Relaxed structures from a DFT study of the gas-phase abstraction Ru(cymene)(chd) + H → Ru(cyclo[CH2CHCHCHCHCH])(cymene) + H2; chd: 1,3-cyclohexadiene, cymene: p-cymene

They can include metastable forms and fragments. Learned potentials proposed many of the starting structures.

A free molecule (16 C, 22 H and 1 Ru atoms, singlet), relaxed in ωB97X-D3(BJ):
39
pbc="F F F"
Ru -0.661 -0.592 0.006
C -3.965 0.097 -0.376
H -4.633 0.906 -0.713
H -4.225 -0.148 0.664
H -4.161 -0.789 -0.998
C -2.522 0.517 -0.482
C -1.854 1.135 0.613
H -2.384 1.264 1.559
C -0.489 1.543 0.52
H -0.006 1.969 1.399
C 0.265 1.299 -0.651
C 1.727 1.681 -0.793
H 2.181 0.913 -1.442
C 2.487 1.672 0.534
H 3.566 1.8 0.357
H 2.329 0.725 1.07
H 2.166 2.498 1.19
C 1.848 3.039 -1.498
H 1.339 3.031 -2.475
H 2.904 3.304 -1.664
H 1.389 3.833 -0.886
C -0.412 0.666 -1.748
H 0.16 0.417 -2.645
C -1.784 0.317 -1.683
H -2.255 -0.182 -2.533
C -0.56 -2.69 -0.232
H -1.138 -3.209 -1.002
C -1.116 -2.373 1.044
H -2.145 -2.635 1.309
C -0.249 -1.565 1.861
H -0.705 -1.146 2.767
C 1.221 -1.94 2.009
H 1.326 -2.795 2.703
H 1.757 -1.099 2.479
C 1.82 -2.268 0.633
H 2.649 -1.581 0.396
H 2.252 -3.286 0.619
C 0.751 -2.134 -0.443
H 1.129 -2.196 -1.471

A free molecule (16 C, 21 H and 1 Ru atoms, doublet), relaxed in ωB97X-D3(BJ):
38
pbc="F F F"
Ru -0.637 0.063 0.579
C -3.624 -1.497 -0.032
H -4.243 -0.678 0.363
H -3.485 -2.24 0.768
H -4.181 -1.98 -0.851
C -2.296 -0.981 -0.522
C -1.126 -1.785 -0.459
H -1.184 -2.783 -0.018
C 0.135 -1.313 -0.947
H 1.006 -1.965 -0.877
C 0.258 -0.013 -1.499
C 1.575 0.512 -2.043
H 1.497 1.613 -2.035
C 2.779 0.129 -1.18
H 2.968 -0.956 -1.204
H 2.618 0.428 -0.133
H 3.689 0.626 -1.553
C 1.756 0.058 -3.498
H 2.677 0.482 -3.93
H 1.828 -1.041 -3.554
H 0.906 0.371 -4.124
C -0.893 0.822 -1.478
H -0.809 1.854 -1.826
C -2.153 0.345 -1.007
H -3.013 1.018 -1.001
C -0.967 1.536 2.118
H -1.804 2.237 2.086
C -1.136 0.214 2.624
H -2.116 -0.152 2.943
C 0.017 -0.628 2.512
H -0.119 -1.684 2.772
C 1.397 -0.061 2.823
H 2.166 -0.693 2.347
H 1.615 -0.091 3.912
C 1.507 1.346 2.296
H 2.496 1.798 2.174
C 0.394 2.046 1.942
H 0.502 3.048 1.512

The reactants' complex (16 C, 23 H and 1 Ru atoms, doublet), relaxed in ωB97X-D3(BJ):
40
pbc="F F F"
Ru -0.379 -0.726 0.112
C -3.426 -0.437 -1.131
H -4.071 0.211 -1.748
H -3.928 -0.596 -0.166
H -3.338 -1.408 -1.642
C -2.071 0.194 -0.948
C -1.746 0.978 0.193
H -2.468 1.096 1.004
C -0.451 1.571 0.295
H -0.195 2.106 1.211
C 0.38 1.73 -0.873
C 1.62 2.598 -0.816
H 2.091 2.545 -1.813
C 2.625 2.055 0.209
H 3.551 2.653 0.194
H 2.873 1.005 -0.002
H 2.212 2.098 1.23
C 1.268 4.065 -0.536
H 0.561 4.456 -1.285
H 2.174 4.692 -0.559
H 0.806 4.181 0.458
C 0.052 0.989 -1.991
H 0.696 1.009 -2.874
C -1.037 0.04 -1.923
H -1.226 -0.608 -2.782
C -1.416 -2.4 0.874
H -2.489 -2.51 0.695
C -0.915 -1.613 1.958
H -1.586 -1.09 2.645
C 0.506 -1.423 1.927
H 0.908 -0.672 2.618
C 1.407 -2.628 1.689
H 1.473 -3.227 2.616
H 2.425 -2.272 1.47
C 0.868 -3.475 0.522
H 1.614 -3.543 -0.284
H 0.658 -4.51 0.849
C -0.404 -2.852 -0.037
H -0.762 -3.29 -0.976
H 1.141 -0.993 -0.384
